Relaxed structures: Cmcm ZrSi2(001) on P3121 GeO2(10-10)

3 cells of ZrSi2(001) on 3 of GeO2(10-10), with [1-10] along [1-21-3]; the film is strained by +4.5% and −2.3% in the plane and −0.7% along its normal. The learned potential PET-MAD placed the film on the substrate, for up to three pairs of terminations. DFT then relaxed up to 6 Å on each side of the interface, with the rest of the substrate held and the rest of the film rigid, and the same atoms of each slab alone.

The strained slab of Cmcm ZrSi2(001) alone (42 Si and 21 Zr atoms), relaxed in r2SCAN+rVV10:
63
Lattice="4.9275 5.6507 0 -9.855 5.6507 0 0 0 25.6" pbc="T T F"
Si -0.608 4.16 7.209
Si -3.893 6.043 7.209
Si -7.178 7.927 7.209
Zr 0.093 1.428 7.393
Zr -3.192 3.312 7.393
Zr -6.477 5.195 7.393
Si 2.41 6.148 7.443
Si -0.875 8.032 7.443
Si -4.16 9.915 7.443
Zr 1.447 4.11 9.085
Si 4.041 5.111 9.063
Zr -1.838 5.994 9.085
Si 0.756 6.995 9.063
Zr -5.123 7.877 9.085
Si -2.529 8.879 9.063
Si -1.229 2.987 9.156
Si -4.514 4.87 9.156
Si -7.799 6.754 9.156
Zr 0.076 1.387 10.983
Zr -3.209 3.271 10.983
Si -0.536 4.404 10.951
Zr -6.494 5.154 10.983
Si 2.388 6.078 10.955
Si -3.821 6.288 10.951
Si -0.897 7.961 10.955
Si -7.106 8.171 10.951
Si -4.183 9.845 10.955
Si -1.211 3 12.801
Zr 1.456 4.151 12.801
Si -4.496 4.883 12.801
Si 4.068 5.097 12.8
Zr -1.829 6.035 12.801
Si -7.781 6.767 12.801
Si 0.783 6.98 12.8
Zr -5.114 7.918 12.801
Si -2.502 8.864 12.8
Zr 0.068 1.373 14.597
Zr -3.217 3.257 14.597
Si -0.531 4.434 14.627
Zr -6.502 5.141 14.597
Si 2.376 6.074 14.582
Si -3.816 6.317 14.627
Si -0.909 7.958 14.582
Si -7.101 8.201 14.627
Si -4.194 9.841 14.582
Si -1.197 3.016 16.424
Si -4.482 4.9 16.424
Si -7.767 6.783 16.424
Zr 1.452 4.124 16.499
Si 4.061 5.11 16.464
Zr -1.833 6.007 16.499
Si 0.775 6.993 16.464
Zr -5.118 7.891 16.499
Si -2.509 8.877 16.464
Si 2.429 6.17 18.083
Si -0.856 8.053 18.083
Si -4.141 9.937 18.083
Zr 0.103 1.4 18.174
Zr -3.182 3.284 18.174
Zr -6.467 5.167 18.174
Si -0.599 4.138 18.407
Si -3.884 6.022 18.407
Si -7.169 7.906 18.407

The interface (45 Ge, 90 O, 42 Si and 21 Zr atoms), relaxed in r2SCAN+rVV10:
198
Lattice="4.9275 5.6507 0 -9.855 5.6507 0 0 0 46.08" pbc="T T F"
O 1.283 1.756 6.51
O -3.645 7.407 6.51
O 1.282 7.407 6.51
O -3.048 4.441 6.915
O 1.879 4.442 6.915
O -3.048 10.092 6.915
Ge -8.735 6.028 7.391
Ge -3.807 6.028 7.391
Ge 1.12 6.028 7.391
Ge -6.495 4.082 7.652
Ge -1.567 4.082 7.652
Ge 3.36 4.082 7.652
O -5.455 5.41 7.764
O -0.527 5.41 7.764
O 4.401 5.41 7.764
O -1.136 2.586 8.344
O -6.064 8.236 8.344
O -1.136 8.236 8.344
O -8.028 6.108 9.068
O -3.101 6.108 9.068
O 1.827 6.108 9.068
Ge -2.217 1.862 9.562
Ge -7.145 7.513 9.562
Ge -2.217 7.513 9.562
O -3.201 3.269 9.927
O 1.727 3.269 9.927
O -3.201 8.92 9.927
O -1.175 1.383 10.872
O -6.102 7.033 10.872
O -1.175 7.033 10.872
O -5.481 4.265 11.229
O -0.553 4.265 11.229
O -5.481 9.915 11.229
Ge -3.828 3.767 11.477
Ge 1.099 3.767 11.477
Ge -3.828 9.418 11.477
Ge -6.291 5.651 11.927
Ge -1.364 5.651 11.927
Ge 3.564 5.651 11.927
O -7.95 5.162 12.162
O -3.022 5.162 12.162
O 1.905 5.162 12.162
O -3.632 2.372 12.513
O 1.296 2.372 12.513
O -3.632 8.023 12.513
O -0.737 0.488 13.481
O -5.665 6.139 13.481
O -0.737 6.139 13.481
Ge 0.264 1.884 13.833
Ge -4.664 7.534 13.833
Ge 0.264 7.534 13.833
O -5.665 3.279 14.184
O -0.737 3.279 14.184
O -5.665 8.93 14.184
O -8.559 7.046 15.152
O -3.632 7.046 15.152
O 1.296 7.046 15.152
O -3.022 4.255 15.504
O 1.905 4.255 15.504
O -3.022 9.906 15.504
Ge -6.291 3.767 15.738
Ge -1.364 3.767 15.738
Ge -6.291 9.418 15.738
Ge -8.755 5.651 16.195
Ge -3.827 5.651 16.195
Ge 1.1 5.651 16.195
O -5.486 5.162 16.429
O -0.559 5.162 16.429
O 4.369 5.162 16.429
O -1.168 2.372 16.781
O -6.095 8.023 16.781
O -1.168 8.023 16.781
O -8.129 6.139 17.748
O -3.201 6.139 17.748
O 1.727 6.139 17.748
Ge -2.2 1.884 18.1
Ge -7.128 7.534 18.1
Ge -2.2 7.534 18.1
O -3.201 3.279 18.452
O 1.727 3.279 18.452
O -3.201 8.93 18.452
O -1.168 1.395 19.419
O -6.095 7.046 19.419
O -1.168 7.046 19.419
O -5.486 4.255 19.771
O -0.559 4.255 19.771
O -5.486 9.906 19.771
Ge -3.827 3.767 20.005
Ge 1.1 3.767 20.005
Ge -3.827 9.418 20.005
Ge -6.291 5.651 20.462
Ge -1.364 5.651 20.462
Ge 3.564 5.651 20.462
O -7.95 5.162 20.696
O -3.022 5.162 20.696
O 1.905 5.162 20.696
O -3.632 2.372 21.048
O 1.296 2.372 21.048
O -3.632 8.023 21.048
O -0.761 0.503 22.018
O -0.715 6.118 22.01
O -5.716 6.194 22.015
Ge 0.271 1.87 22.365
Ge 0.289 7.495 22.385
Ge -4.665 7.551 22.358
O -5.613 3.271 22.7
O -0.698 3.29 22.73
O -5.532 9.027 22.746
O -3.471 6.953 23.478
O -8.558 7.061 23.686
O 1.26 6.968 23.755
Ge -6.264 3.769 24.237
O 2.08 4.221 24.225
O -2.961 10.038 24.157
Ge -1.297 3.637 24.329
O -2.948 4.203 24.27
Ge -6.094 9.409 24.363
Ge -3.722 5.712 24.661
O -5.4 5.192 24.802
Ge 1.156 5.573 24.815
Ge -8.669 5.791 24.878
O -0.478 5.015 25.05
O -5.816 7.878 25.123
O -1.213 2.092 25.154
O -1.288 7.962 25.196
O -5.325 10.758 25.2
O -3.479 6.51 26.214
O -7.99 6.605 26.315
O 1.741 6.025 26.465
Ge -6.1 6.79 26.512
Ge -2.16 7.786 26.719
Ge -2.011 1.841 26.756
O -2.699 9.471 27.066
O -4.646 3.59 27.327
O 0.693 3.678 27.418
Si 1.363 4.99 28.227
Zr -4.579 5.462 28.341
Zr 1.709 1.986 28.44
Si -1.695 6.31 28.437
Si -5.42 8.44 28.399
Si -7.237 4.554 28.55
Si -3.972 2.813 28.644
Si -0.723 0.802 28.658
Zr -1.275 3.634 28.659
Si -8.87 5.45 30.179
Si -6.022 7.125 30.239
Si -5.631 3.586 30.289
Zr 3.261 4.511 30.275
Si -2.7 5.274 30.306
Zr 0.075 6.407 30.346
Zr -3.323 8.241 30.305
Si -2.253 1.714 30.352
Si 0.673 3.481 30.389
Si -7.291 4.559 32.092
Zr -4.679 5.555 32.137
Si -1.989 6.67 32.136
Zr -7.961 7.395 32.13
Si -5.312 8.516 32.104
Si -0.719 0.812 32.158
Si -3.998 2.734 32.159
Zr -1.365 3.67 32.158
Si 1.322 4.822 32.17
Si -2.318 1.716 33.97
Si 0.616 3.386 33.971
Si -5.603 3.6 33.97
Zr 3.283 4.538 33.971
Si -2.669 5.27 33.971
Si -8.888 5.483 33.97
Zr -0.002 6.421 33.971
Si -5.954 7.154 33.971
Zr -3.287 8.305 33.971
Si -0.725 0.81 35.753
Si -4.01 2.693 35.753
Zr -1.391 3.644 35.767
Si -7.295 4.577 35.753
Si 1.296 4.82 35.797
Zr -4.676 5.527 35.767
Si -1.989 6.704 35.797
Zr -7.961 7.411 35.767
Si -5.274 8.587 35.797
Si -2.325 1.729 37.634
Si 0.63 3.403 37.594
Si -5.61 3.613 37.634
Si -2.655 5.286 37.594
Si -8.895 5.496 37.634
Si -5.94 7.17 37.594
Zr 3.279 4.51 37.669
Zr -0.006 6.394 37.669
Zr -3.291 8.277 37.669
Si -0.671 0.906 39.253
Si -3.956 2.789 39.253
Zr -1.356 3.67 39.344
Si -7.241 4.673 39.253
Zr -4.641 5.554 39.344
Zr -7.926 7.437 39.344
Si 1.228 4.525 39.577
Si -2.057 6.409 39.577
Si -5.342 8.292 39.577
